Relaxed structures from a DFT study of GaEt3 adsorbed on Ru(0001), with a quarter layer of O in hcp hollows (2×2)

They can include metastable forms and reference structures, such as a clean host or a free molecule. Learned potentials proposed many of the starting structures, and made any amorphous part.

A slab (C6GaH15O4Ru64), relaxed in r2SCAN+rVV10 with the first 32 atoms held:
90
Lattice="10.788 0 0 -5.394 9.3427 0 0 0 28" pbc="T T F"
Ru 0 1.557 5
Ru 2.697 1.557 5
Ru 5.394 1.557 5
Ru 8.091 1.557 5
Ru -1.349 3.893 5
Ru 1.349 3.893 5
Ru 4.045 3.893 5
Ru 6.743 3.893 5
Ru -2.697 6.229 5
Ru 0 6.229 5
Ru 2.697 6.229 5
Ru 5.394 6.229 5
Ru -4.045 8.564 5
Ru -1.349 8.564 5
Ru 1.349 8.564 5
Ru 4.045 8.564 5
Ru 1.349 0.779 7.126
Ru 4.045 0.779 7.126
Ru 6.743 0.779 7.126
Ru 9.44 0.779 7.126
Ru 0 3.114 7.126
Ru 2.697 3.114 7.126
Ru 5.394 3.114 7.126
Ru 8.091 3.114 7.126
Ru -1.349 5.45 7.126
Ru 1.349 5.45 7.126
Ru 4.045 5.45 7.126
Ru 6.743 5.45 7.126
Ru -2.697 7.786 7.126
Ru 0 7.786 7.126
Ru 2.697 7.786 7.126
Ru 5.394 7.786 7.126
Ru 0.005 1.552 9.211
Ru 5.404 1.552 9.21
Ru -2.69 6.225 9.209
Ru 2.704 6.228 9.211
Ru 2.702 1.527 9.266
Ru 8.099 1.523 9.293
Ru -1.32 3.903 9.27
Ru 1.325 3.908 9.262
Ru 4.075 3.902 9.265
Ru 6.719 3.907 9.269
Ru 0.005 6.201 9.272
Ru 5.4 6.198 9.269
Ru -4.017 8.574 9.271
Ru -1.373 8.579 9.267
Ru 1.38 8.579 9.293
Ru 4.015 8.578 9.289
Ru 1.44 0.742 11.348
Ru 3.959 0.742 11.345
Ru 2.697 3.115 11.256
Ru 8.095 3.122 11.296
Ru 0.013 3.208 11.344
Ru 5.381 3.202 11.347
Ru -1.268 5.4 11.346
Ru 1.279 5.393 11.346
Ru 4.129 5.388 11.345
Ru 6.669 5.409 11.344
Ru -0.008 7.785 11.296
Ru 5.399 7.779 11.295
Ru -2.693 7.87 11.345
Ru 6.819 0.74 11.385
Ru 9.377 0.735 11.383
Ru 2.694 7.862 11.383
O 0.044 1.582 12.488
O 5.357 1.572 12.489
O -2.69 6.225 12.496
O 2.709 6.179 12.487
H 7.573 3.343 13.162
H 0.063 7.222 13.16
H 5.854 8.115 13.16
Ga 2.7 9.341 13.846
H -1.564 2.967 13.875
H 4.702 6.875 13.875
H -0.437 8.84 13.874
C 8.157 3.045 14.085
C 5.304 7.76 14.085
C 0.029 7.876 14.084
H 10.501 0.474 14.713
H 6.476 1.842 14.712
C 7.564 1.782 14.656
H 8.005 3.942 14.699
H 1.909 7.018 14.711
H -0.673 7.296 14.697
H 6.157 7.442 14.697
C 1.419 7.992 14.656
C 4.508 8.906 14.657
H 7.946 1.632 15.675
H 1.357 8.396 15.675
H 4.187 8.649 15.675

A slab (C6GaH15O4Ru64), relaxed in r2SCAN+rVV10 with the first 32 atoms held:
90
Lattice="10.788 0 0 -5.394 9.3427 0 0 0 28" pbc="T T F"
Ru 0 1.557 5
Ru 2.697 1.557 5
Ru 5.394 1.557 5
Ru 8.091 1.557 5
Ru -1.349 3.893 5
Ru 1.349 3.893 5
Ru 4.045 3.893 5
Ru 6.743 3.893 5
Ru -2.697 6.229 5
Ru 0 6.229 5
Ru 2.697 6.229 5
Ru 5.394 6.229 5
Ru -4.045 8.564 5
Ru -1.349 8.564 5
Ru 1.349 8.564 5
Ru 4.045 8.564 5
Ru 1.349 0.779 7.126
Ru 4.045 0.779 7.126
Ru 6.743 0.779 7.126
Ru 9.44 0.779 7.126
Ru 0 3.114 7.126
Ru 2.697 3.114 7.126
Ru 5.394 3.114 7.126
Ru 8.091 3.114 7.126
Ru -1.349 5.45 7.126
Ru 1.349 5.45 7.126
Ru 4.045 5.45 7.126
Ru 6.743 5.45 7.126
Ru -2.697 7.786 7.126
Ru 0 7.786 7.126
Ru 2.697 7.786 7.126
Ru 5.394 7.786 7.126
Ru 0.006 1.553 9.214
Ru 5.401 1.554 9.21
Ru -2.687 6.226 9.204
Ru 2.706 6.223 9.213
Ru 2.701 1.527 9.27
Ru 8.1 1.528 9.277
Ru -1.319 3.899 9.277
Ru 1.322 3.905 9.273
Ru 4.075 3.905 9.284
Ru 6.715 3.912 9.276
Ru 0.006 6.197 9.27
Ru 5.398 6.198 9.285
Ru -4.018 8.575 9.273
Ru -1.373 8.577 9.262
Ru 1.378 8.575 9.27
Ru 4.019 8.581 9.271
Ru 1.433 0.733 11.35
Ru 3.973 0.721 11.342
Ru 2.696 3.112 11.295
Ru 8.08 3.119 11.293
Ru 0 7.786 11.26
Ru 5.39 7.792 11.295
Ru -2.682 7.875 11.346
Ru 6.827 0.719 11.353
Ru 9.366 0.737 11.358
Ru -0.002 3.197 11.358
Ru 5.396 3.188 11.358
Ru -1.252 5.403 11.353
Ru 1.271 5.415 11.353
Ru 4.129 5.404 11.376
Ru 6.679 5.422 11.357
Ru 2.687 7.872 11.352
O 0.011 1.55 12.501
O 5.395 1.517 12.483
O -2.646 6.244 12.482
O 2.686 6.233 12.498
H 2.464 3.543 13.208
H 5.872 7.971 13.184
H 7.971 3.258 13.261
H 3.436 2.11 13.813
Ga 5.669 4.625 13.809
H 4.262 7.473 13.904
C 2.973 3.055 14.093
C 7.267 3.381 14.141
C 5.319 7.636 14.113
H 6.889 2.372 14.327
H 2.108 2.828 14.727
C 3.945 4.035 14.705
C 6.017 6.423 14.684
H -3.696 6.59 14.748
H 5.404 8.54 14.727
H -2.17 4.843 15.011
H 3.435 4.969 14.958
C 8.157 3.888 15.267
H -1.828 3.181 15.501
H 4.335 3.612 15.64
H 5.642 6.244 15.7
H 7.575 4.039 16.181

A slab (C6GaH15O4Ru64), relaxed in r2SCAN+rVV10 with the first 32 atoms held:
90
Lattice="10.788 0 0 -5.394 9.3427 0 0 0 28" pbc="T T F"
Ru 0 1.557 5
Ru 2.697 1.557 5
Ru 5.394 1.557 5
Ru 8.091 1.557 5
Ru -1.349 3.893 5
Ru 1.349 3.893 5
Ru 4.045 3.893 5
Ru 6.743 3.893 5
Ru -2.697 6.229 5
Ru 0 6.229 5
Ru 2.697 6.229 5
Ru 5.394 6.229 5
Ru -4.045 8.564 5
Ru -1.349 8.564 5
Ru 1.349 8.564 5
Ru 4.045 8.564 5
Ru 1.349 0.779 7.126
Ru 4.045 0.779 7.126
Ru 6.743 0.779 7.126
Ru 9.44 0.779 7.126
Ru 0 3.114 7.126
Ru 2.697 3.114 7.126
Ru 5.394 3.114 7.126
Ru 8.091 3.114 7.126
Ru -1.349 5.45 7.126
Ru 1.349 5.45 7.126
Ru 4.045 5.45 7.126
Ru 6.743 5.45 7.126
Ru -2.697 7.786 7.126
Ru 0 7.786 7.126
Ru 2.697 7.786 7.126
Ru 5.394 7.786 7.126
Ru 5.404 1.55 9.212
Ru 0.007 1.554 9.194
Ru -2.688 6.223 9.212
Ru 2.706 6.224 9.213
Ru 2.706 1.53 9.273
Ru 8.099 1.527 9.27
Ru -1.32 3.899 9.27
Ru 1.328 3.902 9.272
Ru 4.073 3.903 9.265
Ru 6.726 3.904 9.263
Ru 0.006 6.218 9.279
Ru 5.4 6.198 9.265
Ru -4.02 8.571 9.271
Ru -1.364 8.577 9.273
Ru 1.365 8.568 9.275
Ru 4.028 8.577 9.27
Ru 1.377 0.76 11.34
Ru 2.705 3.11 11.293
Ru 8.094 3.108 11.264
Ru 5.409 3.204 11.342
Ru -1.271 5.391 11.35
Ru 4.139 5.397 11.339
Ru 6.674 5.392 11.344
Ru 5.398 7.782 11.291
Ru 2.706 7.872 11.35
Ru 3.986 0.728 11.378
Ru 6.829 0.737 11.355
Ru 9.365 0.742 11.354
Ru -0.007 3.196 11.354
Ru 1.277 5.396 11.351
Ru 0.017 7.767 11.357
Ru -2.688 7.863 11.368
O -0.033 1.575 12.538
O 5.428 1.589 12.492
O -2.695 6.184 12.489
O 2.735 6.211 12.478
H 3.289 3.239 13.226
H 5.566 7.236 13.233
C 0.114 7.451 13.496
Ga 2.537 0.109 13.592
H 0.447 6.419 13.67
H -0.933 7.476 13.819
H 1.651 3.061 13.992
H 4.938 8.745 14.02
H 2.026 8.306 14.09
H 6.073 0.098 14.197
C 2.726 3 14.17
C 5.522 7.838 14.182
C 0.963 8.395 14.332
C 3.169 1.652 14.703
C -3.863 8.108 14.69
H 4.256 1.607 14.8
H 3.007 3.842 14.812
H -3.287 7.183 14.756
H 4.939 7.175 14.832
H 0.856 8.156 15.398
H 2.732 1.477 15.691
H -3.908 8.553 15.689

A slab (C6GaH15O4Ru64), relaxed in rev-vdW-DF2 with the first 32 atoms held:
90
Lattice="10.8452 0 0 -5.4226 9.3922 0 0 0 28.1484" pbc="T T F"
Ru 0 1.565 5.027
Ru 2.711 1.565 5.027
Ru 5.423 1.565 5.027
Ru 8.134 1.565 5.027
Ru -1.356 3.914 5.027
Ru 1.356 3.914 5.027
Ru 4.066 3.914 5.027
Ru 6.779 3.914 5.027
Ru -2.711 6.262 5.027
Ru 0 6.262 5.027
Ru 2.711 6.262 5.027
Ru 5.423 6.262 5.027
Ru -4.066 8.609 5.027
Ru -1.356 8.609 5.027
Ru 1.356 8.609 5.027
Ru 4.066 8.609 5.027
Ru 1.356 0.783 7.164
Ru 4.066 0.783 7.164
Ru 6.779 0.783 7.164
Ru 9.49 0.783 7.164
Ru 0 3.131 7.164
Ru 2.711 3.131 7.164
Ru 5.423 3.131 7.164
Ru 8.134 3.131 7.164
Ru -1.356 5.479 7.164
Ru 1.356 5.479 7.164
Ru 4.066 5.479 7.164
Ru 6.779 5.479 7.164
Ru -2.711 7.827 7.164
Ru 0 7.827 7.164
Ru 2.711 7.827 7.164
Ru 5.423 7.827 7.164
Ru 2.717 1.537 9.316
Ru 8.136 1.536 9.316
Ru 0.006 1.562 9.265
Ru 5.429 1.563 9.265
Ru -1.329 3.926 9.316
Ru 1.332 3.93 9.314
Ru 4.095 3.925 9.325
Ru 6.753 3.929 9.322
Ru 0.004 6.233 9.32
Ru 5.426 6.232 9.325
Ru -2.706 6.257 9.265
Ru 2.719 6.258 9.265
Ru -4.038 8.618 9.316
Ru -1.38 8.623 9.316
Ru 1.382 8.62 9.32
Ru 4.042 8.623 9.313
Ru 2.702 3.127 11.348
Ru 8.141 3.127 11.348
Ru -0.001 7.827 11.328
Ru 5.422 7.837 11.348
Ru 1.444 0.732 11.404
Ru 3.996 0.734 11.418
Ru 6.854 0.728 11.418
Ru 9.411 0.737 11.401
Ru 0 3.222 11.401
Ru 5.424 3.215 11.417
Ru -1.269 5.438 11.42
Ru 1.279 5.446 11.417
Ru 4.149 5.43 11.419
Ru 6.705 5.438 11.417
Ru -2.703 7.911 11.417
Ru 2.703 7.912 11.419
O 0.006 1.562 12.604
O 5.428 1.561 12.563
O -2.704 6.258 12.562
O 2.718 6.259 12.563
H 8.33 2.781 13.342
H 2.309 3.14 13.343
H 5.621 8.168 13.345
H 3.749 2.921 14.397
C 2.648 2.954 14.415
C 8.322 3.167 14.414
H 7.8 4.136 14.398
H 4.718 7.035 14.408
C 5.297 7.971 14.42
H 2.462 0.798 14.526
H -0.561 4.082 14.521
H 3.525 9.215 14.532
Ga 0.002 1.566 14.718
H 7.686 2.429 14.93
H 2.328 3.874 14.93
H 6.256 7.79 14.93
C 1.996 1.696 14.967
C -1.106 3.23 14.964
C 4.537 9.169 14.971
H 2.185 1.641 16.054
H -1.152 3.423 16.051
H 4.397 9.034 16.059

A slab (C6GaH15O4Ru64), relaxed in vdW-DF2 with the first 32 atoms held:
90
Lattice="11.1785 0 0 -5.5893 9.6809 0 0 0 29.0136" pbc="T T F"
Ru 0 1.613 5.181
Ru 2.795 1.613 5.181
Ru 5.589 1.613 5.181
Ru 8.384 1.613 5.181
Ru -1.398 4.034 5.181
Ru 1.398 4.034 5.181
Ru 4.191 4.034 5.181
Ru 6.987 4.034 5.181
Ru -2.795 6.455 5.181
Ru 0 6.455 5.181
Ru 2.795 6.455 5.181
Ru 5.589 6.455 5.181
Ru -4.191 8.874 5.181
Ru -1.398 8.874 5.181
Ru 1.398 8.874 5.181
Ru 4.191 8.874 5.181
Ru 1.398 0.807 7.384
Ru 4.191 0.807 7.384
Ru 6.987 0.807 7.384
Ru 9.782 0.807 7.384
Ru 0 3.227 7.384
Ru 2.795 3.227 7.384
Ru 5.589 3.227 7.384
Ru 8.384 3.227 7.384
Ru -1.398 5.647 7.384
Ru 1.398 5.647 7.384
Ru 4.191 5.647 7.384
Ru 6.987 5.647 7.384
Ru -2.795 8.068 7.384
Ru 0 8.068 7.384
Ru 2.795 8.068 7.384
Ru 5.589 8.068 7.384
Ru 0.006 1.61 9.545
Ru 5.595 1.612 9.542
Ru -2.79 6.45 9.542
Ru 2.802 6.451 9.542
Ru 2.799 1.58 9.607
Ru 8.386 1.579 9.607
Ru -1.366 4.048 9.606
Ru 4.224 4.048 9.616
Ru 1.368 4.053 9.603
Ru 6.956 4.052 9.611
Ru 0.004 6.42 9.61
Ru 5.593 6.42 9.615
Ru -4.159 8.886 9.607
Ru -1.427 8.891 9.605
Ru 1.429 8.888 9.61
Ru 4.162 8.891 9.603
Ru 2.785 3.224 11.684
Ru 8.389 3.224 11.684
Ru -0.001 8.068 11.668
Ru 5.588 8.077 11.684
Ru 1.499 0.747 11.764
Ru 7.079 0.746 11.776
Ru 4.106 0.751 11.774
Ru 9.689 0.755 11.76
Ru 0.001 3.333 11.76
Ru 5.59 3.328 11.774
Ru -1.296 5.597 11.776
Ru 1.307 5.604 11.774
Ru 4.288 5.591 11.776
Ru 6.899 5.598 11.774
Ru -2.789 8.168 11.774
Ru 2.788 8.17 11.775
O 5.594 1.609 12.902
O -2.786 6.449 12.902
O 2.802 6.452 12.902
O 0.007 1.61 12.961
H 2.568 3.145 13.919
H 8.569 3.068 13.918
H 5.631 8.305 13.919
C 2.724 2.998 15.015
C 8.622 3.281 15.012
H -0.569 4.165 15.042
C 5.425 8.245 15.014
H 2.5 0.834 15.054
H 3.665 9.523 15.052
Ga 0.002 1.613 15.199
H 3.809 2.98 15.159
H 8.095 4.23 15.155
H 4.867 7.314 15.159
C 2.028 1.716 15.5
H 8.041 2.485 15.487
C -1.097 3.318 15.494
H 2.324 3.9 15.486
H 6.406 8.139 15.485
C 4.665 9.49 15.499
H 2.165 1.623 16.584
H -1.083 3.489 16.577
H 4.515 9.417 16.583

A slab (C6GaH15O4Ru64), relaxed in rev-vdW-DF2 with the first 32 atoms held:
90
Lattice="10.8452 0 0 -5.4226 9.3922 0 0 0 28.1484" pbc="T T F"
Ru 0 1.565 5.027
Ru 2.711 1.565 5.027
Ru 5.423 1.565 5.027
Ru 8.134 1.565 5.027
Ru -1.356 3.914 5.027
Ru 1.356 3.914 5.027
Ru 4.066 3.914 5.027
Ru 6.779 3.914 5.027
Ru -2.711 6.262 5.027
Ru 0 6.262 5.027
Ru 2.711 6.262 5.027
Ru 5.423 6.262 5.027
Ru -4.066 8.609 5.027
Ru -1.356 8.609 5.027
Ru 1.356 8.609 5.027
Ru 4.066 8.609 5.027
Ru 1.356 0.783 7.164
Ru 4.066 0.783 7.164
Ru 6.779 0.783 7.164
Ru 9.49 0.783 7.164
Ru 0 3.131 7.164
Ru 2.711 3.131 7.164
Ru 5.423 3.131 7.164
Ru 8.134 3.131 7.164
Ru -1.356 5.479 7.164
Ru 1.356 5.479 7.164
Ru 4.066 5.479 7.164
Ru 6.779 5.479 7.164
Ru -2.711 7.827 7.164
Ru 0 7.827 7.164
Ru 2.711 7.827 7.164
Ru 5.423 7.827 7.164
Ru 0.007 1.561 9.246
Ru 2.72 1.539 9.321
Ru 8.141 1.537 9.317
Ru 5.431 1.559 9.263
Ru -1.329 3.919 9.317
Ru 1.335 3.923 9.318
Ru 4.093 3.923 9.313
Ru 6.761 3.924 9.311
Ru 5.427 6.232 9.313
Ru -2.703 6.256 9.262
Ru 0.005 6.253 9.325
Ru 2.72 6.258 9.263
Ru -4.043 8.616 9.319
Ru -1.37 8.62 9.32
Ru 1.37 8.613 9.321
Ru 4.05 8.622 9.316
Ru 2.717 3.127 11.349
Ru 8.136 3.126 11.325
Ru 5.425 7.824 11.347
Ru 4.008 0.735 11.438
Ru 6.863 0.743 11.413
Ru 9.417 0.748 11.414
Ru 1.385 0.764 11.404
Ru -0.008 3.21 11.414
Ru 5.434 3.219 11.404
Ru -1.28 5.42 11.409
Ru 1.286 5.426 11.409
Ru 4.158 5.427 11.401
Ru 6.71 5.425 11.406
Ru 0.018 7.811 11.424
Ru -2.704 7.902 11.428
Ru 2.72 7.911 11.408
O 2.745 6.244 12.546
O -0.035 1.584 12.605
O 5.458 1.596 12.559
O -2.708 6.216 12.558
H 3.184 3.254 13.337
H 5.537 7.368 13.341
C 0.108 7.517 13.577
Ga 2.548 0.099 13.681
H 0.411 6.468 13.748
H -0.948 7.573 13.895
H 2.05 8.317 14.184
H 6.15 0.107 14.292
C 2.724 2.996 14.338
H 1.63 3.058 14.254
C 5.546 7.895 14.343
H 4.954 8.817 14.263
C 0.981 8.437 14.421
C 3.217 1.64 14.809
H 4.316 1.603 14.841
H -3.299 7.19 14.816
C -3.872 8.129 14.801
H 3.07 3.834 14.969
H 4.992 7.182 14.979
H 0.86 8.193 15.494
H 2.833 1.422 15.819
H -3.862 8.56 15.816

A slab (C6GaH15O4Ru64), relaxed in vdW-DF2 with the first 32 atoms held:
90
Lattice="11.1785 0 0 -5.5893 9.6809 0 0 0 29.0136" pbc="T T F"
Ru 0 1.613 5.181
Ru 2.795 1.613 5.181
Ru 5.589 1.613 5.181
Ru 8.384 1.613 5.181
Ru -1.398 4.034 5.181
Ru 1.398 4.034 5.181
Ru 4.191 4.034 5.181
Ru 6.987 4.034 5.181
Ru -2.795 6.455 5.181
Ru 0 6.455 5.181
Ru 2.795 6.455 5.181
Ru 5.589 6.455 5.181
Ru -4.191 8.874 5.181
Ru -1.398 8.874 5.181
Ru 1.398 8.874 5.181
Ru 4.191 8.874 5.181
Ru 1.398 0.807 7.384
Ru 4.191 0.807 7.384
Ru 6.987 0.807 7.384
Ru 9.782 0.807 7.384
Ru 0 3.227 7.384
Ru 2.795 3.227 7.384
Ru 5.589 3.227 7.384
Ru 8.384 3.227 7.384
Ru -1.398 5.647 7.384
Ru 1.398 5.647 7.384
Ru 4.191 5.647 7.384
Ru 6.987 5.647 7.384
Ru -2.795 8.068 7.384
Ru 0 8.068 7.384
Ru 2.795 8.068 7.384
Ru 5.589 8.068 7.384
Ru 0.007 1.609 9.526
Ru 5.597 1.607 9.543
Ru -2.786 6.449 9.542
Ru 2.803 6.45 9.539
Ru 2.799 1.579 9.611
Ru 8.391 1.581 9.604
Ru -1.366 4.043 9.605
Ru 1.372 4.046 9.604
Ru 4.224 4.048 9.601
Ru 6.963 4.048 9.599
Ru 0.004 6.446 9.618
Ru 5.593 6.418 9.601
Ru -4.163 8.888 9.609
Ru -1.41 8.884 9.61
Ru 1.411 8.877 9.612
Ru 4.169 8.889 9.602
Ru 2.798 3.227 11.675
Ru 8.385 3.224 11.664
Ru 5.588 8.065 11.674
Ru 1.453 0.773 11.779
Ru 4.117 0.754 11.789
Ru 7.091 0.761 11.765
Ru 9.696 0.763 11.767
Ru -0.005 3.321 11.769
Ru 5.596 3.331 11.761
Ru -1.306 5.576 11.765
Ru 1.317 5.582 11.76
Ru 4.298 5.587 11.763
Ru 6.903 5.59 11.764
Ru 0.021 8.056 11.791
Ru -2.791 8.157 11.778
Ru 2.806 8.167 11.76
O -0.035 1.632 12.947
O 5.622 1.638 12.897
O -2.789 6.414 12.899
O 2.822 6.437 12.886
H 2.954 3.348 13.985
C 0.083 7.815 14.021
H 5.529 7.907 13.981
Ga 2.554 0.143 14.208
H 0.352 6.769 14.192
H -0.965 7.92 14.316
H 6.359 0.104 14.722
H 2.044 8.559 14.653
C 0.985 8.724 14.867
C 2.78 3.052 15.038
C 5.704 8.208 15.032
H 4.451 1.659 15.172
H 1.701 3.094 15.203
H -3.445 7.425 15.161
H 5.143 9.131 15.193
C 3.372 1.668 15.331
C -3.976 8.364 15.323
H 3.252 3.838 15.638
H 5.248 7.416 15.636
H 0.835 8.501 15.933
H 3.169 1.371 16.364
H -3.815 8.682 16.358
